Relaxed surfaces of FeGeSbO6 (P-31c)

Miller indices refer to the conventional cell with roughly a = 5.0 Å, c = 8.9 Å. A slab's termination, or an adsorbate's site, needn't be the most stable one. Unless it was free, the lattice is the bulk crystal's, which may come from another functional.

A (0001) slab with H added as an adsorbate (4 Fe, 4 Ge, 1 H, 24 O and 4 Sb atoms, net moment 0.5 μB), relaxed in RPBE with the first 19 atoms held:
37
Lattice="5.0904 0 0 0 8.8169 0 0 0 23.2828" pbc="T T F"
O 1.799 0.011 6.986
O 4.066 1.567 6.955
O 1.602 2.71 6.997
O 4.356 4.47 6.985
O 1.506 6.015 7.027
O 4.135 7.195 6.977
Fe 5.045 8.815 7.459
Ge 2.482 1.51 8.037
Sb 5.063 3.003 8.008
Ge 5.053 5.817 7.974
Sb 2.479 7.263 8.124
O 3.394 0.048 9.027
O 0.784 1.372 9.086
O 0.704 7.413 9.118
O 3.344 2.855 9.158
O 0.777 4.452 9.226
O 3.453 5.865 9.193
Fe 2.504 4.367 10.166
Fe 0.041 0.041 10.616
O 1.819 5.85 11.741
O 4.203 7.37 11.737
O 1.889 8.772 11.65
O 4.32 1.557 11.751
O 1.744 3.054 11.762
O 4.253 4.372 11.891
Ge 2.579 7.351 12.746
Sb 2.585 1.472 12.755
Sb 0.078 5.964 12.81
Ge 0.076 2.91 12.872
Fe 2.636 4.414 13.403
O 1.103 7.252 13.841
O 1.007 1.68 13.871
O 3.587 2.806 13.944
O 0.775 4.398 13.918
O 3.502 6.071 13.921
O 3.297 8.766 13.96
H 2.759 8.723 14.776

A (0001) slab with H added as an adsorbate (4 Fe, 4 Ge, 1 H, 24 O and 4 Sb atoms, net moment 0.4 μB), relaxed in RPBE with the first 19 atoms held:
37
Lattice="5.0904 0 0 0 8.8169 0 0 0 23.2828" pbc="T T F"
O 1.799 0.011 6.986
O 4.066 1.567 6.955
O 1.602 2.71 6.997
O 4.356 4.47 6.985
O 1.506 6.015 7.027
O 4.135 7.195 6.977
Fe 5.045 8.815 7.459
Ge 2.482 1.51 8.037
Sb 5.063 3.003 8.008
Ge 5.053 5.817 7.974
Sb 2.479 7.263 8.124
O 3.394 0.048 9.027
O 0.784 1.372 9.086
O 0.704 7.413 9.118
O 3.344 2.855 9.158
O 0.777 4.452 9.226
O 3.453 5.865 9.193
Fe 2.504 4.367 10.166
Fe 0.041 0.041 10.616
O 4.295 1.574 11.721
O 4.161 7.352 11.701
O 1.778 8.757 11.682
O 1.662 2.925 11.845
O 4.19 4.374 11.832
O 1.812 5.798 11.783
Sb 2.59 1.383 12.799
Ge 5.074 2.943 12.782
Sb 0.047 5.973 12.762
Ge 2.589 7.395 12.897
Fe 2.57 4.433 13.39
O 3.513 2.806 13.912
O 0.697 4.348 13.872
O 3.498 6.043 13.932
O 1.037 7.225 13.869
O 3.272 8.779 13.911
O 0.89 1.647 13.98
H 0.397 0.815 14.163

A (0001) slab (4 Fe, 4 Ge, 24 O and 4 Sb atoms), relaxed in RPBE with the first 19 atoms held:
36
Lattice="5.0904 0 0 0 8.8169 0 0 0 23.2828" pbc="T T F"
O 1.799 0.011 6.986
O 4.066 1.567 6.955
O 1.602 2.71 6.997
O 4.356 4.47 6.985
O 1.506 6.015 7.027
O 4.135 7.195 6.977
Fe 5.045 8.815 7.459
Ge 2.482 1.51 8.037
Sb 5.063 3.003 8.008
Ge 5.053 5.817 7.974
Sb 2.479 7.263 8.124
O 3.394 0.048 9.027
O 0.784 1.372 9.086
O 0.704 7.413 9.118
O 3.344 2.855 9.158
O 0.777 4.452 9.226
O 3.453 5.865 9.193
Fe 2.504 4.367 10.166
Fe 0.041 0.041 10.616
O 4.291 1.554 11.626
O 4.178 7.357 11.59
O 1.769 8.77 11.557
O 1.756 3.027 11.697
O 1.838 5.806 11.663
O 4.238 4.36 11.757
Ge 0.062 2.894 12.748
Sb 0.066 5.96 12.66
Sb 2.568 1.404 12.78
Ge 2.584 7.408 12.81
Fe 2.59 4.412 13.32
O 0.939 1.696 13.795
O 3.567 2.843 13.83
O 0.745 4.397 13.797
O 3.498 6.03 13.807
O 1.039 7.21 13.754
O 3.279 8.755 13.804

A (0001) slab with CO added as an adsorbate (1 C, 4 Fe, 4 Ge, 25 O and 4 Sb atoms), relaxed in r2SCAN with the first 19 atoms held:
38
Lattice="4.9887 0 0 0 8.6407 0 0 0 23.0268" pbc="T T F"
O 4.016 7.104 6.92
O 4.087 1.593 6.952
O 1.509 2.753 7.005
O 4.273 4.251 6.956
O 1.604 5.979 6.96
O 1.822 8.63 6.969
Fe 4.984 0.002 7.404
Ge 4.982 2.944 7.929
Sb 0 5.689 7.946
Ge 2.469 7.152 7.981
Sb 2.467 1.53 8.08
O 0.717 1.374 9.039
O 0.8 7.293 8.998
O 3.376 8.592 8.963
O 3.425 2.892 9.124
O 0.776 4.273 9.145
O 3.308 5.856 9.077
Fe 2.494 4.366 10.083
Fe 0 8.595 10.444
O 1.712 0.049 11.37
O 4.059 1.425 11.386
O 4.177 7.109 11.435
O 1.785 2.921 11.465
O 4.122 4.379 11.549
O 1.688 5.681 11.511
Sb 0.036 2.804 12.391
Ge 0.036 5.801 12.495
Sb 2.489 7.263 12.547
Ge 2.495 1.386 12.563
Fe 2.5 4.317 13.428
O 3.189 0.068 13.545
O 0.992 1.607 13.514
O 3.427 2.7 13.561
O 0.637 4.329 13.557
O 3.492 5.891 13.6
O 0.903 6.952 13.563
C 2.458 4.271 15.784
O 2.401 4.23 16.902

A (0001) slab (4 Fe, 4 Ge, 24 O and 4 Sb atoms), relaxed in r2SCAN with the first 19 atoms held:
36
Lattice="4.9887 0 0 0 8.6407 0 0 0 23.0268" pbc="T T F"
O 4.016 7.104 6.92
O 4.087 1.593 6.952
O 1.509 2.753 7.005
O 4.273 4.251 6.956
O 1.604 5.979 6.96
O 1.822 8.63 6.969
Fe 4.984 0.002 7.404
Ge 4.982 2.944 7.929
Sb 0 5.689 7.946
Ge 2.469 7.152 7.981
Sb 2.467 1.53 8.08
O 0.717 1.374 9.039
O 0.8 7.293 8.998
O 3.376 8.592 8.963
O 3.425 2.892 9.124
O 0.776 4.273 9.145
O 3.308 5.856 9.077
Fe 2.494 4.366 10.083
Fe 0 8.595 10.444
O 1.717 0.048 11.382
O 4.058 1.429 11.404
O 4.176 7.105 11.449
O 1.779 2.946 11.489
O 1.695 5.668 11.526
O 4.109 4.367 11.564
Sb 0.028 2.789 12.448
Ge 0.026 5.808 12.544
Ge 2.503 1.377 12.599
Sb 2.494 7.272 12.579
Fe 2.501 4.318 13.121
O 0.988 1.568 13.523
O 3.21 0.068 13.57
O 3.398 2.728 13.575
O 0.675 4.331 13.556
O 3.468 5.857 13.604
O 0.892 6.98 13.565

A (0001) slab (4 Fe, 4 Ge, 24 O and 4 Sb atoms), relaxed in HSE06+D4 with the first 19 atoms held:
36
Lattice="4.9887 0 0 0 8.6407 0 0 0 23.0268" pbc="T T F"
O 4.016 7.104 6.92
O 4.087 1.593 6.952
O 1.509 2.753 7.005
O 4.273 4.251 6.956
O 1.604 5.979 6.96
O 1.822 8.63 6.969
Fe 4.984 0.002 7.404
Ge 4.982 2.944 7.929
Sb 0 5.689 7.946
Ge 2.469 7.152 7.981
Sb 2.467 1.53 8.08
O 0.717 1.374 9.039
O 0.8 7.293 8.998
O 3.376 8.592 8.963
O 3.425 2.892 9.124
O 0.776 4.273 9.145
O 3.308 5.856 9.077
Fe 2.494 4.366 10.083
Fe 0 8.595 10.444
O 1.723 0.043 11.357
O 4.059 1.435 11.378
O 4.171 7.102 11.424
O 1.773 2.951 11.461
O 4.104 4.366 11.536
O 1.696 5.667 11.501
Sb 0.025 2.793 12.408
Ge 0.024 5.808 12.506
Sb 2.496 7.271 12.542
Ge 2.502 1.376 12.558
Fe 2.497 4.319 13.078
O 3.205 0.067 13.52
O 0.988 1.578 13.471
O 3.396 2.731 13.522
O 0.672 4.33 13.505
O 0.897 6.974 13.516
O 3.463 5.855 13.555

A (0001) slab with CO added as an adsorbate (1 C, 4 Fe, 4 Ge, 25 O and 4 Sb atoms), relaxed in HSE06+D4 with the first 19 atoms held:
38
Lattice="4.9887 0 0 0 8.6407 0 0 0 23.0268" pbc="T T F"
O 4.016 7.104 6.92
O 4.087 1.593 6.952
O 1.509 2.753 7.005
O 4.273 4.251 6.956
O 1.604 5.979 6.96
O 1.822 8.63 6.969
Fe 4.984 0.002 7.404
Ge 4.982 2.944 7.929
Sb 0 5.689 7.946
Ge 2.469 7.152 7.981
Sb 2.467 1.53 8.08
O 0.717 1.374 9.039
O 0.8 7.293 8.998
O 3.376 8.592 8.963
O 3.425 2.892 9.124
O 0.776 4.273 9.145
O 3.308 5.856 9.077
Fe 2.494 4.366 10.083
Fe 0 8.595 10.444
O 1.715 0.044 11.35
O 4.059 1.429 11.363
O 1.779 2.92 11.437
O 4.171 7.107 11.413
O 4.126 4.376 11.519
O 1.688 5.686 11.484
Sb 0.034 2.805 12.35
Ge 2.494 1.385 12.525
Ge 0.034 5.801 12.456
Sb 2.49 7.264 12.513
Fe 2.499 4.316 13.375
O 3.183 0.067 13.5
O 0.992 1.617 13.466
O 3.425 2.706 13.509
O 0.64 4.327 13.505
O 0.908 6.943 13.517
O 3.488 5.884 13.551
C 2.443 4.269 15.742
O 2.386 4.237 16.856

A (10-12) slab (8 Fe, 8 Ge, 48 O and 8 Sb atoms), relaxed in r2SCAN+U:
72
Lattice="4.9894 0 0 0 12.3084 0 0 0 25.9675" pbc="T T F"
O 1.563 5.73 7.2
O 3.905 12.084 7.155
O 0.875 8.453 7.472
O 3.515 2.393 7.607
Sb 0.125 6.782 7.945
Ge 2.764 0.864 8.014
O 4.123 5.008 8.002
O 1.68 10.979 7.976
O 1.033 1.209 8.294
O 3.316 7.375 8.42
Fe 4.929 3.163 8.483
Fe 2.32 9.238 8.468
Ge 2.528 5.6 8.739
Sb 0.065 11.727 8.687
O 1.744 3.908 9.127
O 4.182 10.003 9.184
O 3.427 0.34 9.622
O 0.959 6.424 9.665
O 1.541 9.024 10.249
O 4.18 2.874 10.287
O 3.299 5.455 10.51
O 0.795 11.531 10.568
Sb 2.492 3.7 10.947
Ge 4.952 9.851 10.904
O 4.137 8.13 11.146
O 1.587 1.938 11.17
Fe 2.495 0.079 11.411
Fe 4.983 6.256 11.43
O 0.812 4.363 11.728
O 3.386 10.558 11.672
Ge 0.011 2.653 11.967
Sb 2.474 8.823 11.979
O 4.234 0.938 12.209
O 1.711 7.02 12.302
O 0.786 9.626 12.626
O 3.41 3.421 12.679
O 4.074 6.027 13.289
O 1.709 12.13 13.341
O 0.784 2.428 13.665
O 3.25 8.509 13.758
Sb 0.021 0.625 13.989
Ge 2.484 6.794 14
O 1.683 5.085 14.239
O 4.099 11.198 14.295
Fe 2.501 3.191 14.537
Fe 4.989 9.369 14.556
O 3.348 1.317 14.821
O 0.907 7.51 14.798
Sb 0.003 5.748 15.021
Ge 2.532 11.905 15.063
O 1.7 10.225 15.4
O 4.185 3.993 15.458
O 0.954 0.424 15.718
O 3.304 6.573 15.681
O 1.536 3.024 16.303
O 4.057 9.108 16.345
O 0.751 5.54 16.84
O 3.302 11.753 16.784
Ge 4.956 3.848 17.229
Sb 2.43 10.029 17.28
Fe 0.174 0.209 17.5
O 4.168 2.073 17.547
Fe 2.555 6.285 17.484
O 1.462 8.238 17.674
Sb 2.369 2.666 18.023
O 3.361 4.44 17.965
Ge 4.721 8.583 17.954
O 0.815 10.777 17.991
O 3.969 7.054 18.361
O 1.619 0.995 18.496
O 0.932 3.718 18.768
O 3.579 9.672 18.812

A (10-10) slab (6 Fe, 6 Ge, 36 O and 6 Sb atoms), relaxed in r2SCAN+U:
54
Lattice="4.9894 0 0 0 8.7643 0 0 0 28.6832" pbc="T T F"
O 3.942 1.343 7.064
O 1.049 3.039 7.064
Ge 2.495 2.191 7.497
O 1.633 1.009 8.543
O 3.358 3.373 8.543
Sb 0.001 2.191 8.562
O 4.188 1.163 10.042
O 0.802 3.22 10.042
O 4.059 5.518 9.969
O 0.93 7.629 9.969
Fe 2.341 0.003 10.245
Fe 2.648 4.378 10.245
Sb 0 6.573 11.286
Ge 0 2.191 11.467
O 1.664 5.497 11.515
O 3.326 7.649 11.515
O 1.563 1.182 11.558
O 3.426 3.2 11.559
O 4.17 1.146 12.83
O 0.82 3.236 12.83
O 4.084 5.557 12.824
Ge 2.495 6.573 12.838
O 0.906 7.59 12.824
Sb 2.495 2.191 12.988
O 1.722 5.516 14.244
O 3.267 7.631 14.244
Fe 0 0 14.342
Fe 0 4.382 14.342
O 1.722 1.133 14.44
O 3.267 3.249 14.44
Sb 2.495 6.573 15.695
Ge 2.495 2.191 15.845
O 4.084 1.175 15.859
O 0.905 3.207 15.859
O 4.17 5.529 15.853
O 0.819 7.618 15.853
O 1.563 5.564 17.124
O 3.426 7.582 17.125
O 1.663 1.115 17.168
O 3.326 3.267 17.168
Ge 0 6.573 17.216
Sb 0 2.191 17.397
Fe 2.341 4.386 18.438
Fe 2.648 8.761 18.438
O 4.187 5.545 18.641
O 0.801 7.601 18.641
O 4.059 1.136 18.714
O 0.93 3.246 18.714
O 1.632 5.391 20.14
Sb 4.989 6.573 20.121
O 3.356 7.755 20.14
Ge 2.494 6.573 21.187
O 3.94 5.725 21.619
O 1.048 7.421 21.619

A (10-13) slab (10 Fe, 10 Ge, 60 O and 10 Sb atoms), relaxed in r2SCAN+U with the first 34 atoms held:
90
Lattice="4.9894 0 0 2.4947 15.6477 0 0 0 26.4385" pbc="T T F"
O 4.218 9.085 11.192
Sb 4.989 10.909 11.218
O 5.9 12.667 11.289
Fe 4.989 14.523 11.42
O 1.585 0.731 11.55
Sb 2.495 2.489 11.622
O 3.266 4.313 11.648
O 1.585 7.918 11.98
O 3.308 11.56 12.038
O 6.713 15.212 12.339
Ge 4.989 1.295 12.428
O 0.813 3.007 12.531
Fe 4.989 4.909 12.63
O 4.176 6.811 12.729
Ge 4.989 8.523 12.832
O 5.761 10.254 12.921
O 4.176 13.906 13.222
O 3.405 1.9 13.279
O 1.723 5.505 13.612
Sb 2.495 7.329 13.638
O 3.405 9.087 13.71
Fe 2.495 10.943 13.84
O 6.574 12.799 13.97
Sb 2.495 14.557 14.042
O 0.772 0.733 14.068
O 4.079 4.339 14.401
O 5.802 7.98 14.458
O 4.218 11.632 14.759
Ge 4.989 13.363 14.848
O 5.802 15.075 14.951
Fe 2.495 1.329 15.05
O 1.682 3.232 15.149
Ge 2.495 4.943 15.252
O 3.266 6.674 15.341
O 5.327 10.161 7.206
O 6.423 14.931 7.159
O 4.559 7.014 7.319
O 4.052 13.333 7.485
Ge 4.725 8.695 7.904
Fe 5.048 11.843 7.966
O 3.668 1.866 8.095
Ge 2.95 0.302 8.247
O 1.201 0.365 8.389
O 1.559 5.224 8.413
O 3.16 9.053 8.534
Sb 2.705 14.271 8.473
O 6.728 12.538 8.721
Sb 4.988 6.139 9.04
O 4.018 4.372 9.053
Fe 4.906 2.671 9.164
O 5.741 7.984 9.297
O 4.055 11.411 9.583
O 6.008 15.048 9.694
O 1.73 3.057 9.911
Ge 2.433 4.918 9.966
O 3.299 6.58 10.018
Fe 2.49 8.491 10.146
O 6.626 10.429 10.285
O 3.36 13.796 10.331
Ge 2.48 12.097 10.393
O 4.178 1.828 10.83
O 5.834 5.456 10.868
O 1.71 10.336 15.672
O 3.415 14.002 15.711
Sb 4.994 3.745 16.015
O 4.141 1.953 16.156
O 0.966 5.455 16.195
Fe 4.977 7.426 16.195
O 4.044 9.241 16.545
Sb 5.023 10.978 16.505
O 5.771 12.864 16.52
O 1.447 0.863 16.802
O 3.313 4.414 16.879
O 1.687 7.975 17.106
Fe 2.605 13.33 17.344
Ge 2.453 9.79 17.44
O 3.356 11.517 17.491
O 0.631 3.227 17.847
Ge 4.837 1.459 17.854
O 4.442 6.726 17.926
O 6.529 15.352 17.857
O 5.968 10.542 18.13
Sb 2.232 0.119 18.394
Fe 2.391 3.759 18.418
Sb 2.719 7.119 18.498
O 3.952 14.039 18.502
O 3.272 2.016 18.714
O 2.913 8.911 19.109
O 0.834 1.038 19.349
O 2.19 5.457 19.277

A (11-20) slab (10 Fe, 10 Ge, 60 O and 10 Sb atoms), relaxed in r2SCAN+U:
90
Lattice="8.6419 0 0 0 8.7643 0 0 0 26.0792" pbc="T T F"
O 1.278 0.77 7.137
O 4.046 1.576 7.06
O 7.363 5.151 7.137
O 4.596 5.958 7.06
O 6.922 1.073 7.171
O 1.72 5.455 7.171
Ge 2.522 1.679 7.922
Ge 6.121 6.061 7.922
Fe 8.379 0.221 8.082
Sb 5.638 2.124 8.128
Fe 0.263 4.603 8.082
Sb 3.004 6.506 8.128
O 1.513 3.065 8.659
O 7.129 7.447 8.659
O 4.399 3.427 8.835
O 4.243 7.81 8.834
O 7.157 3.143 8.943
O 1.485 7.525 8.943
O 2.813 1.127 9.629
O 5.829 5.509 9.629
O 5.781 1.101 9.791
O 8.563 1.127 9.809
O 0.079 5.509 9.809
O 2.861 5.483 9.791
Sb 1.436 2.215 10.527
Ge 7.174 2.213 10.54
Fe 4.345 4.32 10.534
Ge 1.468 6.595 10.54
Sb 7.206 6.597 10.527
Fe 4.297 8.702 10.534
O 8.592 3.256 11.278
O 0.05 7.638 11.278
O 2.839 3.233 11.436
O 5.852 3.244 11.381
O 2.79 7.626 11.381
O 5.803 7.615 11.436
O 7.182 1.161 12.132
O 1.46 5.544 12.132
O 1.501 1.161 12.212
O 7.141 5.543 12.212
O 4.241 1.152 12.276
O 4.401 5.534 12.276
Fe 0 0 13.04
Ge 2.869 2.191 13.04
Sb 5.743 2.191 13.04
Fe 0 4.382 13.04
Sb 2.899 6.573 13.04
Ge 5.773 6.573 13.04
O 4.241 3.231 13.803
O 4.401 7.613 13.803
O 1.501 3.221 13.867
O 7.182 3.221 13.947
O 1.46 7.603 13.947
O 7.141 7.603 13.867
O 2.839 1.149 14.643
O 5.803 5.532 14.643
O 5.852 1.138 14.698
O 2.79 5.521 14.698
O 8.592 1.126 14.802
O 0.05 5.509 14.801
Fe 4.345 0.062 15.546
Ge 7.174 2.169 15.539
Fe 4.297 4.444 15.545
Ge 1.468 6.552 15.539
Sb 1.436 2.167 15.553
Sb 7.206 6.55 15.552
O 5.781 3.281 16.288
O 8.563 3.255 16.271
O 0.079 7.637 16.271
O 2.861 7.663 16.288
O 2.813 3.255 16.451
O 5.829 7.637 16.451
O 7.157 1.239 17.136
O 1.485 5.622 17.136
O 4.399 0.954 17.245
O 4.243 5.337 17.244
O 1.513 1.317 17.42
O 7.129 5.699 17.42
Sb 5.638 2.258 17.951
Fe 8.379 4.161 17.997
Sb 3.004 6.64 17.951
Fe 0.263 8.543 17.997
Ge 2.521 2.703 18.157
Ge 6.12 7.085 18.157
O 6.922 3.309 18.908
O 1.279 3.613 18.942
O 1.72 7.691 18.908
O 7.363 7.994 18.942
O 4.046 2.806 19.019
O 4.596 7.188 19.019

A (0001) slab (8 Fe, 8 Ge, 48 O and 8 Sb atoms), relaxed in r2SCAN+U:
72
Lattice="4.9894 0 0 0 8.6419 0 0 0 31.8087" pbc="T T F"
O 4.101 1.594 8.199
O 1.508 2.736 8.243
O 4.277 4.254 8.219
O 1.595 5.985 8.225
O 4.025 7.09 8.187
O 1.855 8.624 8.224
Fe 0.017 8.635 8.642
Ge 0.003 2.949 9.183
Sb 0.004 5.679 9.229
Ge 2.483 7.139 9.239
Sb 2.486 1.537 9.321
O 0.803 7.316 10.249
O 3.393 8.601 10.228
O 0.726 1.349 10.273
O 3.434 2.882 10.384
O 0.814 4.256 10.384
O 3.31 5.853 10.35
Fe 2.501 4.348 11.446
Fe 0.001 8.627 11.642
O 1.672 2.768 12.642
O 1.574 5.822 12.649
O 1.75 0.046 12.658
O 4.074 1.457 12.676
O 4.22 4.385 12.668
O 4.165 7.122 12.682
Ge 2.49 1.447 13.718
Sb 0.004 2.888 13.693
Ge 0.004 5.755 13.703
Sb 2.49 7.193 13.737
O 3.312 2.803 14.748
O 0.788 4.376 14.744
O 3.259 0.059 14.764
O 0.902 1.463 14.75
O 3.408 5.777 14.761
O 0.802 7.125 14.761
Fe 4.984 0.011 15.912
Fe 2.5 4.31 15.896
O 4.225 4.262 17.045
O 1.693 5.837 17.048
O 4.076 7.186 17.048
O 4.172 1.518 17.06
O 1.593 2.858 17.058
O 1.707 8.587 17.064
Sb 2.49 1.433 18.116
Ge 0.005 2.874 18.09
Sb 0.005 5.769 18.072
Ge 2.491 7.208 18.105
O 3.41 2.864 19.133
O 3.319 5.841 19.127
O 3.264 8.578 19.14
O 0.822 1.553 19.167
O 0.744 4.275 19.15
O 0.92 7.141 19.159
Fe 2.494 4.336 20.167
Fe 4.983 8.615 20.362
O 1.681 0.065 21.425
O 4.051 1.439 21.424
O 1.769 2.972 21.535
O 4.174 7.11 21.458
O 4.091 4.361 21.581
O 1.692 5.647 21.559
Sb 0.009 2.784 22.488
Ge 2.492 1.372 22.626
Ge 0.011 5.824 22.57
Sb 2.491 7.284 22.579
Fe 2.478 4.327 23.166
O 3.207 0.067 23.589
O 0.987 1.585 23.566
O 3.383 2.727 23.61
O 0.639 4.339 23.585
O 3.459 5.873 23.622
O 0.9 6.978 23.584

A (10-11) slab (6 Fe, 6 Ge, 36 O and 6 Sb atoms), relaxed in r2SCAN+U with the first 23 atoms held:
54
Lattice="4.9894 0 0 2.4947 9.7716 0 0 0 26.4807" pbc="T T F"
O 0.772 0.966 11.016
Ge 4.989 4.622 11.15
O 4.079 8.242 11.355
Fe 2.495 2.02 11.473
O 3.405 5.569 11.59
Ge 2.495 9.189 11.796
O 4.218 3.074 11.93
O 3.405 0.343 12.279
O 6.671 7.652 12.554
O 5.761 4.946 12.853
Sb 4.989 8.552 13.087
O 1.682 2.377 13.344
Fe 2.495 5.95 13.41
O 3.308 9.524 13.477
Sb 4.989 3.348 13.733
O 4.218 6.954 13.968
O 3.308 4.249 14.267
O 4.079 1.786 14.542
O 5.761 8.827 14.891
Ge 2.495 2.711 15.025
O 6.574 6.332 15.231
Fe 4.989 0.109 15.348
O 5.9 3.658 15.465
O 3.579 3.03 7.154
O 3.98 0.358 7.534
Fe 5.113 3.736 7.948
Ge 2.859 1.678 7.997
O 1.552 4.868 8.052
O 1.108 2.013 8.194
O 4.241 9.344 8.681
O 3.435 6.784 8.956
Sb 0.118 0.454 9.124
O 4.146 4.22 9.551
Fe 4.849 7.784 9.628
O 3.473 1.643 9.703
Sb 2.48 5.315 9.696
O 6.734 8.775 10.129
O 5.819 6.151 10.403
O 1.592 3.692 10.644
Ge 4.975 7.354 15.708
O 1.699 1.206 15.932
O 3.398 8.213 16.276
O 4.146 5.808 16.626
O 3.296 3.092 16.786
Sb 2.38 6.598 16.947
Fe 5.158 4.187 17.137
O 4.147 0.528 17.205
O 5.852 7.706 17.317
Sb 2.502 1.547 17.704
O 1.636 5.119 17.908
O 0.871 2.62 18.238
Ge 4.991 1.102 18.682
O 1.452 0.17 18.752
O 3.547 1.69 19.427
